Relaxed structures: Au(001) on NaCl(001) (rock salt structure)

The metal film is strained to fit the substrate, and the learned potential PET-MAD placed it. DFT then relaxed the substrate's upper half and the film's two nearest planes, with the rest of the film rigid.

The substrate's slab alone (15 Cl and 15 Na atoms), relaxed in r2SCAN+rVV10:
30
Lattice="3.9366 7.8732 0 -7.8732 3.9366 0 0 0 25.8251" pbc="T T F"
Cl -7.872 3.937 5.5
Cl -3.935 3.937 5.5
Cl 0.001 3.937 5.5
Cl -3.935 7.873 5.5
Cl 0.001 7.873 5.5
Na -1.966 1.969 5.595
Na -5.903 5.905 5.595
Na -1.966 5.905 5.595
Na 1.97 5.905 5.595
Na -1.966 9.842 5.595
Na 0 0 8.342
Cl -1.968 1.968 8.342
Na -3.937 3.937 8.342
Na 0 3.937 8.342
Cl -5.905 5.905 8.342
Cl -1.968 5.905 8.342
Cl 1.968 5.905 8.342
Na -3.937 7.873 8.342
Na 0 7.873 8.342
Cl -1.968 9.841 8.342
Na -1.956 1.976 11.089
Na -5.893 5.913 11.089
Na -1.956 5.913 11.089
Na 1.98 5.913 11.089
Na -1.956 9.849 11.089
Cl -7.863 3.943 11.181
Cl -3.926 3.943 11.181
Cl 0.01 3.943 11.181
Cl -3.926 7.88 11.181
Cl 0.01 7.88 11.181

The strained film alone (36 Au atoms), relaxed in r2SCAN+rVV10:
36
Lattice="3.9366 7.8732 0 -7.8732 3.9366 0 0 0 25.8251" pbc="T T F"
Au -0.637 0.737 13.515
Au -3.261 2.049 13.515
Au -5.886 3.361 13.515
Au 0.675 3.361 13.515
Au -1.949 4.673 13.515
Au -4.573 5.986 13.515
Au 1.988 5.986 13.515
Au -0.637 7.298 13.515
Au -3.261 8.61 13.515
Au -1.291 2.707 15.492
Au -3.915 4.019 15.492
Au -6.539 5.331 15.492
Au 0.022 5.331 15.492
Au -2.603 6.644 15.492
Au -5.227 7.956 15.492
Au 1.334 7.956 15.492
Au -1.291 9.268 15.492
Au -3.915 10.58 15.492
Au -0.629 0.744 17.488
Au -3.254 2.056 17.488
Au -5.878 3.368 17.488
Au 0.683 3.368 17.488
Au -1.941 4.681 17.488
Au -4.566 5.993 17.488
Au 1.995 5.993 17.488
Au -0.629 7.305 17.488
Au -3.254 8.617 17.488
Au -1.285 2.712 19.538
Au -3.91 4.024 19.538
Au -6.534 5.337 19.538
Au 0.027 5.337 19.538
Au -2.598 6.649 19.538
Au -5.222 7.961 19.538
Au 1.339 7.961 19.538
Au -1.285 9.273 19.538
Au -3.91 10.585 19.538
